Relaxed structures from a DFT study of these cases:
- tricarbonyl(1,3-cyclohexadiene)ruthenium adsorbed on a full inhibitor layer of acetylacetone (enol) (bound by Hacac → C5H7O2* + ½ H2; 2.5 per nm²) on bare Ru(0001)
- the reaction Ru(chd)(CO)3 → Ru(chd)(CO)2* + CO* (Ru(chd)(CO)3 = tricarbonyl(1,3-cyclohexadiene)ruthenium) at a full inhibitor layer of acetylacetone (enol) (bound by Hacac → C5H7O2* + ½ H2; 2.5 per nm²) on bare Ru(0001)
- the reaction Ru(chd)(CO)3 → C9H7O3Ru* + H* (by C-H scission; Ru(chd)(CO)3 = tricarbonyl(1,3-cyclohexadiene)ruthenium) at a full inhibitor layer of acetylacetone (enol) (bound by Hacac → C5H7O2* + ½ H2; 2.5 per nm²) on bare Ru(0001)
- the reaction [C5H7O2]* + Ru(chd)(CO)3 → [C5H7O2]Ru(chd)(CO)2* + CO (Ru(chd)(CO)3 = tricarbonyl(1,3-cyclohexadiene)ruthenium) at a full inhibitor layer of acetylacetone (enol) (bound by Hacac → C5H7O2* + ½ H2; 2.5 per nm²) on bare Ru(0001)
- tricarbonyl(1,3-cyclohexadiene)ruthenium adsorbed on a full inhibitor layer of acetylacetone (enol) (bound by Hacac → C5H7O2* + ½ H2; 2.5 per nm²), less one molecule per cell, on bare Ru(0001)
- the reaction Ru(chd)(CO)3 → C9H7O3Ru* + H* (by C-H scission; Ru(chd)(CO)3 = tricarbonyl(1,3-cyclohexadiene)ruthenium) at a full inhibitor layer of acetylacetone (enol) (bound by Hacac → C5H7O2* + ½ H2; 2.5 per nm²), less one molecule per cell, on bare Ru(0001)
- the reaction [C5H7O2]* + Ru(chd)(CO)3 → [C5H7O2]Ru(chd)(CO)2* + CO (Ru(chd)(CO)3 = tricarbonyl(1,3-cyclohexadiene)ruthenium) at a full inhibitor layer of acetylacetone (enol) (bound by Hacac → C5H7O2* + ½ H2; 2.5 per nm²), less one molecule per cell, on bare Ru(0001)

They can include metastable forms and reference structures, such as a clean host or a free molecule. Learned potentials proposed many of the starting structures, and made any amorphous part.

A slab (C29H36O11Ru101), relaxed in r2SCAN+rVV10 with the first 50 atoms held:
177
Lattice="13.485 0 0 -6.7425 11.6784 0 0 0 27.5" pbc="T T F"
Ru 0 1.557 6
Ru 2.697 1.557 6
Ru 5.394 1.557 6
Ru 8.091 1.557 6
Ru 10.788 1.557 6
Ru -1.349 3.893 6
Ru 1.348 3.893 6
Ru 4.045 3.893 6
Ru 6.742 3.893 6
Ru 9.439 3.893 6
Ru -2.697 6.229 6
Ru 0 6.229 6
Ru 2.697 6.229 6
Ru 5.394 6.229 6
Ru 8.091 6.229 6
Ru -4.046 8.564 6
Ru -1.349 8.564 6
Ru 1.348 8.564 6
Ru 4.045 8.564 6
Ru 6.742 8.564 6
Ru -5.394 10.9 6
Ru -2.697 10.9 6
Ru 0 10.9 6
Ru 2.697 10.9 6
Ru 5.394 10.9 6
Ru 1.348 0.779 8.126
Ru 4.045 0.779 8.126
Ru 6.742 0.779 8.126
Ru 9.439 0.779 8.126
Ru 12.136 0.779 8.126
Ru 0 3.114 8.126
Ru 2.697 3.114 8.126
Ru 5.394 3.114 8.126
Ru 8.091 3.114 8.126
Ru 10.788 3.114 8.126
Ru -1.349 5.45 8.126
Ru 1.348 5.45 8.126
Ru 4.045 5.45 8.126
Ru 6.742 5.45 8.126
Ru 9.439 5.45 8.126
Ru -2.697 7.786 8.126
Ru 0 7.786 8.126
Ru 2.697 7.786 8.126
Ru 5.394 7.786 8.126
Ru 8.091 7.786 8.126
Ru -4.046 10.121 8.126
Ru -1.349 10.121 8.126
Ru 1.348 10.121 8.126
Ru 4.045 10.121 8.126
Ru 6.742 10.121 8.126
Ru 5.394 1.559 10.246
Ru 1.355 3.896 10.244
Ru 4.042 3.894 10.24
Ru 2.708 6.222 10.245
Ru 5.397 6.228 10.238
Ru -1.352 8.567 10.247
Ru 1.352 8.571 10.244
Ru 0.012 10.913 10.236
Ru 2.716 10.906 10.223
Ru 2.689 1.546 10.253
Ru 0.001 1.552 10.255
Ru 8.103 1.552 10.261
Ru 10.786 1.552 10.255
Ru -1.343 3.895 10.25
Ru 6.749 3.896 10.258
Ru 9.439 3.898 10.256
Ru -2.708 6.228 10.251
Ru 0.009 6.22 10.257
Ru 8.091 6.241 10.261
Ru -4.052 8.554 10.258
Ru 4.044 8.557 10.273
Ru 6.744 8.567 10.283
Ru -5.402 10.903 10.261
Ru -2.703 10.903 10.25
Ru 5.384 10.904 10.255
Ru 1.33 0.797 12.339
Ru 4.031 0.822 12.308
Ru 6.705 0.776 12.291
Ru 12.143 0.771 12.286
Ru -0.011 3.109 12.272
Ru 2.695 3.116 12.263
Ru 5.402 3.113 12.258
Ru 8.089 3.11 12.32
Ru 10.839 3.106 12.278
Ru -1.331 5.432 12.272
Ru 6.747 5.429 12.28
Ru -2.654 7.776 12.296
Ru -0.014 7.793 12.251
Ru 2.672 7.807 12.302
Ru 5.374 7.774 12.327
Ru -4.03 10.117 12.29
Ru -1.345 10.124 12.255
Ru 1.321 10.1 12.304
Ru 4.067 10.132 12.288
Ru 6.685 10.144 12.308
Ru 4.09 5.378 12.438
Ru 9.476 5.424 12.352
Ru 1.302 5.461 12.369
Ru 8.063 7.822 12.428
Ru 9.5 0.806 12.47
O 6.785 0.606 14.389
C 4.803 5.825 14.429
C 2.313 6.249 14.45
O 2.567 7.56 14.402
O -2.781 7.716 14.409
C 8.187 9.002 14.445
C 0.874 10.044 14.436
C 1.08 11.452 14.437
H -2.802 11.656 14.417
O 1.474 0.999 14.476
C 3.85 1.073 14.482
C 9.395 1.741 14.464
O 8.287 2.632 14.509
H 6.867 5.103 14.533
C 3.456 5.357 14.521
C 9.775 5.528 14.521
C 0.978 5.772 14.543
C -3.872 6.944 14.464
O 5.043 7.226 14.524
H -3.381 9.073 14.54
O -4.13 9.78 14.458
H 6.703 10.615 14.477
C 9.147 0.34 14.573
H 7.493 2.013 14.594
H 11.049 3.168 14.618
H 4.102 7.608 14.596
C 8.326 7.593 14.58
H -0.144 9.732 14.67
H -2.712 5.233 14.84
H 0.227 6.513 14.813
H 3.282 4.365 14.924
H 1.638 9.418 14.884
C 2.576 1.442 15.007
H 4.699 1.508 14.998
H 0.821 4.785 14.965
H 8.982 4.95 14.985
H 7.504 7.048 15.023
H 3.174 11.385 15
C 10.595 2.318 15.147
H 5.637 3.969 15.077
C 5.9 5.027 15.063
C 7.037 9.733 15.059
H 11.367 1.556 15.241
H 6.195 9.067 15.219
H 0.367 1.8 15.301
H -1.621 10.413 15.915
H 7.373 10.155 16.015
C 2.471 2.311 16.143
O 0.118 2.425 16.051
H 10.313 2.676 16.145
H 6.073 5.365 16.093
H 3.38 2.625 16.638
C 1.27 2.77 16.613
H -0.223 8.452 16.58
H -1.892 7.943 16.651
C -1.606 10.042 16.935
O 6.161 2.333 16.966
C -1.159 8.607 17.122
H 0.61 4.606 17.437
C 6.142 1.313 17.494
H -3.327 11.319 17.477
O 2.177 10.32 17.68
C 1.126 3.699 17.762
C -2.578 10.61 17.814
C 1.15 10.733 17.977
H 2.093 3.966 18.181
H 0.507 3.239 18.536
Ru -0.598 11.338 18.452
C -0.985 8.271 18.609
H 0.026 7.909 18.807
H -1.665 7.461 18.902
C -2.394 10.311 19.186
C -1.257 9.482 19.475
H -3.008 10.768 19.952
C 6.564 0.556 20.085
H -1.005 9.37 20.525
O 6.815 1.051 21.088

A slab (C29H36O11Ru101), relaxed in r2SCAN+rVV10 with the first 50 atoms held:
177
Lattice="13.485 0 0 -6.7425 11.6784 0 0 0 27.5" pbc="T T F"
Ru 0 1.557 6
Ru 2.697 1.557 6
Ru 5.394 1.557 6
Ru 8.091 1.557 6
Ru 10.788 1.557 6
Ru -1.349 3.893 6
Ru 1.348 3.893 6
Ru 4.045 3.893 6
Ru 6.742 3.893 6
Ru 9.439 3.893 6
Ru -2.697 6.229 6
Ru 0 6.229 6
Ru 2.697 6.229 6
Ru 5.394 6.229 6
Ru 8.091 6.229 6
Ru -4.046 8.564 6
Ru -1.349 8.564 6
Ru 1.348 8.564 6
Ru 4.045 8.564 6
Ru 6.742 8.564 6
Ru -5.394 10.9 6
Ru -2.697 10.9 6
Ru 0 10.9 6
Ru 2.697 10.9 6
Ru 5.394 10.9 6
Ru 1.348 0.779 8.126
Ru 4.045 0.779 8.126
Ru 6.742 0.779 8.126
Ru 9.439 0.779 8.126
Ru 12.136 0.779 8.126
Ru 0 3.114 8.126
Ru 2.697 3.114 8.126
Ru 5.394 3.114 8.126
Ru 8.091 3.114 8.126
Ru 10.788 3.114 8.126
Ru -1.349 5.45 8.126
Ru 1.348 5.45 8.126
Ru 4.045 5.45 8.126
Ru 6.742 5.45 8.126
Ru 9.439 5.45 8.126
Ru -2.697 7.786 8.126
Ru 0 7.786 8.126
Ru 2.697 7.786 8.126
Ru 5.394 7.786 8.126
Ru 8.091 7.786 8.126
Ru -4.046 10.121 8.126
Ru -1.349 10.121 8.126
Ru 1.348 10.121 8.126
Ru 4.045 10.121 8.126
Ru 6.742 10.121 8.126
Ru 0 1.554 10.249
Ru 2.682 1.557 10.238
Ru 5.399 1.561 10.241
Ru 1.356 3.896 10.244
Ru 2.709 6.219 10.247
Ru 5.398 6.227 10.239
Ru -1.348 8.566 10.249
Ru 1.351 8.573 10.246
Ru -2.698 10.891 10.242
Ru 0.013 10.911 10.238
Ru 2.714 10.905 10.226
Ru 8.102 1.552 10.262
Ru 10.785 1.55 10.255
Ru -1.343 3.892 10.253
Ru 4.033 3.898 10.252
Ru 6.75 3.895 10.258
Ru 9.441 3.897 10.258
Ru -2.707 6.227 10.251
Ru 0.011 6.217 10.26
Ru 8.094 6.24 10.262
Ru -4.051 8.553 10.256
Ru 4.043 8.558 10.268
Ru 6.746 8.564 10.277
Ru -5.402 10.901 10.257
Ru 5.382 10.902 10.251
Ru 1.309 0.779 12.322
Ru 4.037 0.791 12.277
Ru 6.702 0.779 12.289
Ru 12.141 0.77 12.282
Ru 2.726 3.046 12.335
Ru -0.01 3.105 12.274
Ru 5.412 3.121 12.25
Ru 8.091 3.112 12.32
Ru 10.845 3.103 12.28
Ru -1.328 5.431 12.273
Ru 6.751 5.43 12.281
Ru -2.65 7.779 12.297
Ru -0.006 7.782 12.254
Ru 2.675 7.811 12.299
Ru 5.377 7.779 12.319
Ru -4.025 10.118 12.284
Ru -1.347 10.132 12.258
Ru 1.309 10.104 12.312
Ru 4.066 10.134 12.285
Ru 6.683 10.138 12.301
Ru 4.091 5.392 12.444
Ru 9.481 5.426 12.353
Ru 1.311 5.459 12.364
Ru 8.07 7.821 12.424
Ru 9.491 0.808 12.473
H 3.982 0.876 14.14
C 3.546 1.956 14.173
O 6.747 0.647 14.399
O 1.424 0.94 14.443
C 4.846 5.889 14.426
O 2.589 7.603 14.402
O -2.758 7.732 14.412
C 8.205 9.017 14.439
O -4.121 9.803 14.439
C 0.796 10.068 14.441
H 6.67 10.588 14.445
C 1.03 11.474 14.444
C 9.369 1.744 14.467
O 8.266 2.642 14.507
H 6.918 5.178 14.501
C 3.507 5.416 14.534
C 9.793 5.544 14.521
C 1.026 5.789 14.543
C 2.353 6.29 14.456
C -3.848 6.962 14.466
O 5.068 7.292 14.502
H -3.365 9.115 14.534
C 9.106 0.345 14.574
H 7.468 2.023 14.585
H 11.004 3.181 14.614
C 8.349 7.611 14.578
H 4.122 7.664 14.579
H 4.284 2.537 14.73
H -0.231 9.778 14.676
H -2.694 5.247 14.838
H 0.266 6.521 14.815
C 2.284 1.826 14.864
H 3.341 4.428 14.935
H 1.545 9.424 14.89
H 0.896 4.807 14.988
H 9 4.969 14.99
H 7.531 7.07 15.029
H 3.128 11.383 15.001
C 10.567 2.324 15.149
H 5.716 4.062 15.128
C 5.965 5.118 15.058
C 7.047 9.738 15.051
H 11.348 1.573 15.244
H 6.226 9.054 15.242
H 0.306 1.016 15.567
H 7.384 10.196 15.989
H -1.43 11.116 15.998
C 1.994 2.529 16.073
H 10.281 2.681 16.146
H 6.162 5.498 16.069
H -1.608 8.561 16.381
H -3.858 11.568 16.373
O -0.025 1.364 16.451
H 2.722 3.221 16.47
C 0.88 2.265 16.823
C -1.908 10.629 16.845
C -3.29 10.943 17.049
C -1.386 9.254 17.202
O 5.209 2.814 17.306
H -0.297 9.295 17.281
C 4.957 1.828 17.842
C 0.586 2.916 18.123
H -0.389 3.407 18.08
H -2.591 7.839 18.334
C -3.836 10.502 18.278
H 1.348 3.648 18.382
C -2.009 8.752 18.513
H -4.838 10.781 18.581
Ru 4.593 0.166 18.695
H 0.529 2.162 18.913
C -2.921 9.797 19.125
H -1.233 8.484 19.233
C -0.396 11.484 19.358
O 0.652 11.196 19.72
H -3.262 9.586 20.134
C 3.804 1.002 20.227
O 3.31 1.48 21.145

A slab (C20H28O8Ru100), relaxed in r2SCAN+rVV10 with the first 50 atoms held:
156
Lattice="13.485 0 0 -6.7425 11.6784 0 0 0 27.5" pbc="T T F"
Ru 0 1.557 6
Ru 2.697 1.557 6
Ru 5.394 1.557 6
Ru 8.091 1.557 6
Ru 10.788 1.557 6
Ru -1.349 3.893 6
Ru 1.348 3.893 6
Ru 4.045 3.893 6
Ru 6.742 3.893 6
Ru 9.439 3.893 6
Ru -2.697 6.229 6
Ru 0 6.229 6
Ru 2.697 6.229 6
Ru 5.394 6.229 6
Ru 8.091 6.229 6
Ru -4.046 8.564 6
Ru -1.349 8.564 6
Ru 1.348 8.564 6
Ru 4.045 8.564 6
Ru 6.742 8.564 6
Ru -5.394 10.9 6
Ru -2.697 10.9 6
Ru 0 10.9 6
Ru 2.697 10.9 6
Ru 5.394 10.9 6
Ru 1.348 0.779 8.126
Ru 4.045 0.779 8.126
Ru 6.742 0.779 8.126
Ru 9.439 0.779 8.126
Ru 12.136 0.779 8.126
Ru 0 3.114 8.126
Ru 2.697 3.114 8.126
Ru 5.394 3.114 8.126
Ru 8.091 3.114 8.126
Ru 10.788 3.114 8.126
Ru -1.349 5.45 8.126
Ru 1.348 5.45 8.126
Ru 4.045 5.45 8.126
Ru 6.742 5.45 8.126
Ru 9.439 5.45 8.126
Ru -2.697 7.786 8.126
Ru 0 7.786 8.126
Ru 2.697 7.786 8.126
Ru 5.394 7.786 8.126
Ru 8.091 7.786 8.126
Ru -4.046 10.121 8.126
Ru -1.349 10.121 8.126
Ru 1.348 10.121 8.126
Ru 4.045 10.121 8.126
Ru 6.742 10.121 8.126
Ru 0 1.554 10.25
Ru 2.682 1.557 10.237
Ru 5.399 1.561 10.238
Ru 1.357 3.895 10.245
Ru 2.709 6.219 10.247
Ru 5.397 6.227 10.239
Ru -1.349 8.566 10.25
Ru 1.352 8.573 10.246
Ru -2.7 10.89 10.243
Ru 0.014 10.911 10.238
Ru 2.714 10.904 10.225
Ru 10.785 1.55 10.254
Ru 8.103 1.551 10.261
Ru -1.343 3.891 10.253
Ru 4.032 3.899 10.252
Ru 6.75 3.896 10.257
Ru 9.441 3.897 10.257
Ru -2.707 6.227 10.251
Ru 0.011 6.216 10.26
Ru 8.093 6.241 10.261
Ru -4.051 8.554 10.257
Ru 4.043 8.558 10.269
Ru 6.746 8.564 10.278
Ru -5.401 10.9 10.259
Ru 5.381 10.902 10.252
Ru 5.414 3.123 12.248
Ru 1.309 0.779 12.322
Ru 4.036 0.792 12.274
Ru 6.701 0.783 12.285
Ru 12.139 0.77 12.283
Ru 2.729 3.044 12.334
Ru -0.009 3.105 12.274
Ru 8.091 3.114 12.32
Ru 10.845 3.101 12.279
Ru -1.328 5.43 12.272
Ru 6.752 5.43 12.28
Ru -2.65 7.778 12.297
Ru -0.006 7.78 12.253
Ru 2.675 7.812 12.3
Ru 5.378 7.778 12.322
Ru -4.024 10.119 12.29
Ru -1.346 10.132 12.258
Ru 1.302 10.104 12.315
Ru 4.065 10.134 12.287
Ru 6.682 10.138 12.302
Ru 9.481 5.425 12.351
Ru 1.31 5.459 12.364
Ru 8.074 7.822 12.423
Ru 9.488 0.807 12.474
Ru 4.095 5.39 12.45
H 4.001 0.862 14.139
C 3.55 1.934 14.178
O 6.727 0.663 14.392
O 1.422 0.933 14.443
C 4.835 5.882 14.435
O 2.583 7.608 14.405
O -2.746 7.731 14.415
C 0.734 10.074 14.442
H 6.679 10.585 14.44
C 0.996 11.476 14.442
C 9.354 1.73 14.464
O 8.257 2.636 14.503
H 6.897 5.149 14.543
C 3.491 5.416 14.533
C 9.799 5.544 14.516
C 1.014 5.796 14.541
C 2.342 6.296 14.454
C -3.836 6.964 14.465
O 5.062 7.285 14.51
C 8.225 9.024 14.452
H -3.348 9.114 14.542
O -4.102 9.807 14.458
C 9.08 0.331 14.568
H 7.455 2.015 14.57
H 10.992 3.16 14.624
C 8.362 7.616 14.576
H 4.117 7.661 14.583
H 4.287 2.518 14.73
H -0.302 9.814 14.681
H -2.689 5.242 14.832
H 0.252 6.525 14.812
C 2.298 1.789 14.882
H 3.314 4.427 14.929
H 1.468 9.414 14.893
H 0.885 4.812 14.985
H 9.003 4.973 14.986
H 7.54 7.074 15.02
H 3.094 11.362 14.998
C 5.942 5.113 15.094
C 7.06 9.742 15.053
H 11.33 1.548 15.242
C 10.552 2.301 15.152
H 5.681 4.058 15.179
H 6.243 9.053 15.244
H 0.279 1.062 15.52
H 7.389 10.212 15.987
C 2.012 2.493 16.092
H 6.132 5.516 16.098
H 10.268 2.652 16.152
O -0.082 1.446 16.379
H 2.753 3.162 16.505
C 0.849 2.301 16.787
H -0.456 3.5 17.942
C 0.51 3.001 18.051
H 1.268 3.734 18.317
H 0.405 2.279 18.865

A slab (C29H36O11Ru101), relaxed in r2SCAN+rVV10 with the first 50 atoms held:
177
Lattice="13.485 0 0 -6.7425 11.6784 0 0 0 27.5" pbc="T T F"
Ru 0 1.557 6
Ru 2.697 1.557 6
Ru 5.394 1.557 6
Ru 8.091 1.557 6
Ru 10.788 1.557 6
Ru -1.349 3.893 6
Ru 1.348 3.893 6
Ru 4.045 3.893 6
Ru 6.742 3.893 6
Ru 9.439 3.893 6
Ru -2.697 6.229 6
Ru 0 6.229 6
Ru 2.697 6.229 6
Ru 5.394 6.229 6
Ru 8.091 6.229 6
Ru -4.046 8.564 6
Ru -1.349 8.564 6
Ru 1.348 8.564 6
Ru 4.045 8.564 6
Ru 6.742 8.564 6
Ru -5.394 10.9 6
Ru -2.697 10.9 6
Ru 0 10.9 6
Ru 2.697 10.9 6
Ru 5.394 10.9 6
Ru 1.348 0.779 8.126
Ru 4.045 0.779 8.126
Ru 6.742 0.779 8.126
Ru 9.439 0.779 8.126
Ru 12.136 0.779 8.126
Ru 0 3.114 8.126
Ru 2.697 3.114 8.126
Ru 5.394 3.114 8.126
Ru 8.091 3.114 8.126
Ru 10.788 3.114 8.126
Ru -1.349 5.45 8.126
Ru 1.348 5.45 8.126
Ru 4.045 5.45 8.126
Ru 6.742 5.45 8.126
Ru 9.439 5.45 8.126
Ru -2.697 7.786 8.126
Ru 0 7.786 8.126
Ru 2.697 7.786 8.126
Ru 5.394 7.786 8.126
Ru 8.091 7.786 8.126
Ru -4.046 10.121 8.126
Ru -1.349 10.121 8.126
Ru 1.348 10.121 8.126
Ru 4.045 10.121 8.126
Ru 6.742 10.121 8.126
Ru -1.344 3.889 10.239
Ru 1.361 3.897 10.237
Ru 6.757 3.886 10.237
Ru 9.435 3.893 10.216
Ru -2.687 6.222 10.241
Ru 0.003 6.213 10.221
Ru 2.681 6.222 10.247
Ru 5.382 6.237 10.241
Ru 8.099 6.24 10.246
Ru -4.049 8.565 10.246
Ru 1.355 8.553 10.237
Ru 4.05 8.569 10.247
Ru 2.711 10.909 10.235
Ru 5.405 10.896 10.223
Ru 0.004 1.554 10.256
Ru 2.699 1.552 10.256
Ru 5.4 1.551 10.251
Ru 8.101 1.562 10.263
Ru 10.794 1.562 10.268
Ru 4.03 3.897 10.25
Ru -1.348 8.566 10.252
Ru 6.745 8.568 10.272
Ru -5.398 10.909 10.267
Ru -2.685 10.91 10.267
Ru -0.005 10.9 10.251
Ru 1.38 0.825 12.347
Ru 4.038 0.832 12.315
Ru 6.759 0.803 12.322
Ru 12.144 0.796 12.343
Ru 0.014 3.143 12.308
Ru 2.688 3.149 12.276
Ru 5.408 3.096 12.252
Ru 8.125 3.116 12.272
Ru -1.34 5.416 12.308
Ru 4.103 5.407 12.339
Ru 6.72 5.424 12.268
Ru 9.45 5.415 12.342
Ru -2.699 7.758 12.286
Ru 2.731 7.795 12.301
Ru 5.364 7.784 12.323
Ru 8.067 7.786 12.34
Ru -4.016 10.138 12.287
Ru -1.336 10.124 12.316
Ru 1.401 10.137 12.268
Ru 4.062 10.147 12.266
Ru 9.428 0.74 12.364
Ru 10.822 3.138 12.365
Ru -0.005 7.828 12.372
Ru 6.726 10.159 12.353
Ru 1.345 5.456 12.455
C 11.858 2.132 13.815
H 6.546 5.214 14.092
C 1.692 6.629 14.051
C 5.38 5.217 14.168
C -0.538 8.405 14.167
H 1.493 10.299 14.216
H 6.527 10.75 14.157
C 2.225 11.166 14.186
O 7.057 0.892 14.428
C 3.955 1.017 14.439
C 9.37 6.975 14.438
O 5.199 7.57 14.432
O -2.978 7.665 14.403
C 8.158 9.164 14.389
O -4.108 9.827 14.448
O 1.551 1.039 14.504
C 9.399 5.547 14.522
O 2.575 7.364 14.49
C 8.155 7.741 14.51
H -3.42 9.048 14.542
Ru -0.193 6.449 14.571
O -0.944 9.452 14.632
C 8.314 0.654 14.732
H 5.219 4.303 14.746
H 3.134 10.869 14.713
H -2.474 11.665 14.673
H 4.711 1.65 14.91
H 8.496 5.08 14.902
H 10.316 5.126 14.911
H 7.281 7.277 14.934
C 7.023 9.99 14.869
O 11.977 2.193 15.007
C 5.096 6.403 14.966
C 2.662 1.224 15.103
H 6.807 2.237 15.297
H 0.652 3.785 15.346
H 6.233 9.367 15.264
H -6.093 10.682 15.629
C 8.962 1.478 15.705
H 4.482 8.504 15.661
H -1.685 4.361 15.842
H 0.333 1.326 15.871
C 0.457 4.704 15.89
H 9.981 1.247 15.977
O 7.103 2.913 15.977
C -0.891 5.048 16.104
H 2.505 5.16 16.219
C 8.351 2.544 16.293
C 4.834 6.3 16.365
C 2.666 1.579 16.492
C -1.127 6.393 16.529
H -2.13 6.798 16.585
O 4.375 8.602 16.642
C 0.03 7.194 16.683
C 1.564 5.204 16.772
H 4.923 5.328 16.831
H -0.121 8.262 16.811
O 0.326 1.39 16.854
H 3.627 1.745 16.958
H 2.12 7.288 16.995
H 8.934 4.437 17.065
C 4.55 7.385 17.147
C 1.558 1.598 17.29
C 8.985 3.382 17.342
C 1.295 6.631 17.266
H 10.025 3.097 17.489
H 1.68 4.512 17.617
H 8.443 3.27 18.286
H 1.219 6.654 18.363
C 4.431 7.335 18.626
C 1.612 1.824 18.759
H 3.521 7.843 18.947
H 0.937 2.638 19.031
H 4.426 6.308 18.986
H 2.621 2.056 19.089
H 5.274 7.866 19.077
H 1.259 0.931 19.279

A slab (C29H36O11Ru101), relaxed in r2SCAN+rVV10 with the first 50 atoms held:
177
Lattice="13.485 0 0 -6.7425 11.6784 0 0 0 27.5" pbc="T T F"
Ru 0 1.557 6
Ru 2.697 1.557 6
Ru 5.394 1.557 6
Ru 8.091 1.557 6
Ru 10.788 1.557 6
Ru -1.349 3.893 6
Ru 1.348 3.893 6
Ru 4.045 3.893 6
Ru 6.742 3.893 6
Ru 9.439 3.893 6
Ru -2.697 6.229 6
Ru 0 6.229 6
Ru 2.697 6.229 6
Ru 5.394 6.229 6
Ru 8.091 6.229 6
Ru -4.046 8.564 6
Ru -1.349 8.564 6
Ru 1.348 8.564 6
Ru 4.045 8.564 6
Ru 6.742 8.564 6
Ru -5.394 10.9 6
Ru -2.697 10.9 6
Ru 0 10.9 6
Ru 2.697 10.9 6
Ru 5.394 10.9 6
Ru 1.348 0.779 8.126
Ru 4.045 0.779 8.126
Ru 6.742 0.779 8.126
Ru 9.439 0.779 8.126
Ru 12.136 0.779 8.126
Ru 0 3.114 8.126
Ru 2.697 3.114 8.126
Ru 5.394 3.114 8.126
Ru 8.091 3.114 8.126
Ru 10.788 3.114 8.126
Ru -1.349 5.45 8.126
Ru 1.348 5.45 8.126
Ru 4.045 5.45 8.126
Ru 6.742 5.45 8.126
Ru 9.439 5.45 8.126
Ru -2.697 7.786 8.126
Ru 0 7.786 8.126
Ru 2.697 7.786 8.126
Ru 5.394 7.786 8.126
Ru 8.091 7.786 8.126
Ru -4.046 10.121 8.126
Ru -1.349 10.121 8.126
Ru 1.348 10.121 8.126
Ru 4.045 10.121 8.126
Ru 6.742 10.121 8.126
Ru 5.398 1.56 10.247
Ru 1.357 3.893 10.237
Ru 4.045 3.891 10.245
Ru 6.746 3.893 10.247
Ru 9.445 3.894 10.247
Ru 2.71 6.224 10.24
Ru 5.395 6.223 10.232
Ru 1.348 8.572 10.246
Ru -2.698 10.899 10.217
Ru 0.007 10.91 10.246
Ru 2.703 10.911 10.223
Ru 5.384 10.899 10.235
Ru -0.003 1.546 10.253
Ru 2.694 1.549 10.25
Ru 8.1 1.551 10.257
Ru 10.788 1.558 10.256
Ru -1.345 3.9 10.253
Ru -2.698 6.231 10.261
Ru 0.004 6.223 10.256
Ru 8.099 6.227 10.273
Ru -4.056 8.547 10.259
Ru -1.354 8.565 10.259
Ru 4.046 8.564 10.275
Ru 6.736 8.579 10.289
Ru -5.412 10.895 10.262
Ru 1.349 0.811 12.334
Ru 4.045 0.785 12.337
Ru 6.72 0.775 12.301
Ru 12.171 0.777 12.286
Ru -0.005 3.108 12.271
Ru 2.711 3.104 12.262
Ru 5.388 3.099 12.261
Ru 8.087 3.115 12.307
Ru 10.846 3.111 12.286
Ru -1.334 5.428 12.281
Ru 6.753 5.434 12.272
Ru 1.301 5.451 12.347
Ru 9.461 5.454 12.35
Ru 5.386 7.745 12.346
Ru -2.689 7.777 12.341
Ru -0.016 7.794 12.259
Ru 2.664 7.794 12.304
Ru 8.08 7.786 12.3
Ru -4.019 10.124 12.273
Ru -1.361 10.126 12.268
Ru 1.335 10.098 12.32
Ru 4.039 10.138 12.295
Ru 9.507 0.816 12.437
Ru 4.09 5.367 12.422
Ru 6.759 10.147 12.464
H 5.353 9.355 13.28
C -2.975 11.205 14.1
H -3.744 10.386 14.218
O 6.862 0.641 14.417
O 1.918 1.046 14.368
C 9.422 1.865 14.433
C 4.824 5.755 14.428
C 2.343 6.201 14.44
O 2.594 7.513 14.405
C 3.22 0.805 14.546
O 8.273 2.693 14.484
H 6.9 5.091 14.53
C 3.476 5.3 14.508
C 1.011 5.72 14.522
C 9.395 5.772 14.514
H 8.533 6.445 14.542
O 5.06 7.143 14.501
O -2.645 7.653 14.504
C 1.033 10.108 14.491
C 1.188 11.521 14.454
C 9.236 0.458 14.556
H 7.509 2.019 14.565
H 10.923 3.448 14.611
H 4.125 7.541 14.582
H 7.328 7.958 14.575
H -2.056 10.906 14.612
C 7.137 10.124 14.652
H -5.562 10.864 14.701
H 0.272 6.473 14.77
H 0.054 9.765 14.811
H 3.293 4.296 14.871
H 1.85 9.526 14.903
H 0.855 4.746 14.976
C -2.958 6.5 15.024
H 3.3 11.544 14.965
C 10.587 2.525 15.11
H 5.696 3.909 15.058
H 9.177 4.859 15.061
C 5.936 4.974 15.052
H 5.668 11.67 15.097
H 11.44 1.852 15.166
C 7.608 8.801 15.245
H -4.788 8.779 15.332
C 5.992 10.681 15.412
C 3.922 1.61 15.515
H 1.628 2.144 15.538
H -1.528 8.147 15.495
H 4.975 1.408 15.662
H 10.283 2.805 16.127
H 6.1 5.32 16.081
C -2.194 6.026 16.13
C 5.036 9.865 16.1
H 3.996 10.139 16.237
O 1.962 2.708 16.289
O -0.915 7.996 16.283
C 3.282 2.465 16.358
H -2.431 5.062 16.554
C 6.972 8.529 16.591
C -1.21 6.781 16.717
C 5.562 8.714 16.736
H 7.424 7.734 17.179
H 4.935 8.078 17.349
H 3.79 4.271 17.362
H 5.017 2.987 17.493
C 3.949 3.193 17.467
H 0.667 6.306 17.546
Ru 6.52 10.468 17.62
C -5.137 11.016 17.597
O -4.012 11.241 17.581
C -0.381 6.325 17.858
C 12.46 0.462 18.067
H -0.673 5.332 18.192
O 11.976 1.484 18.268
H 3.505 2.895 18.421
H -0.459 7.034 18.685
C 6.476 9.799 19.408
O 6.443 9.392 20.48
